Relaxed crystal structures

Ba2MnNbO6 (C2/c), relaxed in r2SCAN+U:
{"group": "C2/c", "cell": {"a": 9.835, "b": 5.824, "c": 9.861, "beta": 107.79}, "sites": [["Ba", "8f", 0.1249, 0.2417, 0.6253], ["Mn", "4c", 0.25, 0.25, 0], ["Nb", "4e", 0, 0.2624, 0.25], ["O", "8f", 0.1183, 0.0353, 0.3702], ["O", "8f", 0.1265, 0.2673, 0.1237], ["O", "8f", 0.1265, 0.4788, 0.8731]]}

MnO (F-43m), relaxed in r2SCAN+U:
{"group": "F-43m", "cell": {"a": 4.729}, "sites": [["Mn", "4a", 0, 0, 0], ["O", "4c", 0.25, 0.25, 0.25]]}

MnO (I-4m2), relaxed in PBE+U:
{"group": "I-4m2", "cell": {"a": 3.452, "c": 4.654}, "sites": [["Mn", "2a", 0, 0, 0], ["O", "2c", 0, 0.5, 0.25]]}

MnO (P63mc), relaxed in PBE+U:
{"group": "P6_3mc", "cell": {"a": 3.424, "c": 5.496}, "sites": [["Mn", "2b", "1/3", "2/3", 0], ["O", "2b", "1/3", "2/3", 0.38]]}
